Relaxed structures: Si0.9375Ge0.0625/Si0.34375Ge0.65625 on Si0.625Ge0.375(001)

Each layer is strained to the substrate's lattice, and an alloy is one quasirandom cell.

A superlattice of the two layers (Ge35Si61), relaxed in r2SCAN:
96
Lattice="7.798 0 0 0 7.798 0 0 0 32.9877" pbc="T T T"
Si 7.791 0.015 0.687
Si 3.902 3.905 0.715
Si 7.795 3.883 0.695
Si 3.906 7.789 0.709
Si 1.947 3.9 2.031
Si 5.85 3.9 2.044
Si 1.946 7.796 2.031
Si 5.852 7.795 2.044
Si 5.849 1.949 3.382
Si 1.949 1.953 3.369
Si 1.947 5.844 3.373
Si 5.851 5.848 3.386
Si 0.005 1.952 4.712
Si 3.894 1.952 4.718
Si 0.005 5.845 4.722
Si 3.894 5.845 4.718
Si 0.025 0.005 6.043
Si 3.874 -0.001 6.049
Si 0.002 3.893 6.063
Si 3.898 3.899 6.069
Si 1.946 0.004 7.408
Ge 5.852 0.004 7.409
Si 1.946 3.895 7.409
Si 5.853 3.895 7.41
Si 1.925 5.848 8.739
Si 1.949 1.95 8.759
Si 5.849 1.974 8.782
Si 5.873 5.824 8.761
Si 0.005 1.953 10.111
Si 3.894 1.953 10.111
Si 0.005 5.845 10.111
Ge 3.894 5.845 10.112
Si 0.002 0.002 11.453
Si 3.897 0.026 11.472
Si 0.006 3.898 11.457
Si 3.894 3.873 11.477
Si 1.947 0.007 12.81
Si 5.852 0.007 12.798
Si 1.947 3.893 12.808
Si 5.851 3.893 12.797
Si 5.853 1.951 14.146
Si 1.953 5.844 14.142
Si 5.846 5.848 14.129
Si 1.945 1.955 14.159
Si 3.905 1.955 15.484
Si 7.793 1.957 15.488
Si 3.905 5.844 15.476
Si 7.793 5.843 15.462
Ge 7.795 7.79 16.84
Ge 3.926 3.902 16.882
Ge 7.773 3.91 16.874
Ge 3.902 7.797 16.857
Ge 1.946 3.92 18.304
Si 5.854 3.92 18.295
Ge 1.94 7.777 18.287
Ge 5.859 7.778 18.295
Ge 1.918 1.94 19.72
Ge 5.881 1.978 19.696
Si 5.855 5.823 19.663
Si 1.945 5.857 19.685
Ge 3.904 5.872 21.046
Ge 3.905 1.926 21.111
Si 7.794 1.952 21.134
Ge 7.795 5.845 21.071
Si 7.77 0.007 22.465
Si 0.024 3.891 22.47
Ge 3.873 3.917 22.492
Si 3.928 7.779 22.485
Ge 1.946 7.77 23.838
Si 5.853 7.769 23.838
Si 1.919 3.927 23.86
Ge 5.879 3.926 23.861
Ge 5.852 1.917 25.235
Ge 1.945 1.977 25.241
Si 1.94 5.825 25.235
Si 5.856 5.877 25.23
Ge 3.902 5.845 26.611
Ge 7.794 5.85 26.62
Ge 7.794 1.949 26.68
Ge 3.902 1.955 26.673
Ge 3.931 3.916 28.099
Ge 7.766 3.918 28.096
Ge 0.006 7.781 28.08
Ge 3.893 7.784 28.079
Ge 1.947 3.929 29.51
Si 5.851 3.929 29.516
Ge 1.946 7.767 29.522
Ge 5.851 7.769 29.51
Ge 1.922 1.952 30.929
Ge 5.875 1.976 30.902
Si 1.951 5.844 30.918
Si 5.847 5.825 30.893
Ge 3.905 1.952 32.334
Si 7.791 1.953 32.332
Ge 3.905 5.845 32.293
Ge 7.792 5.843 32.292
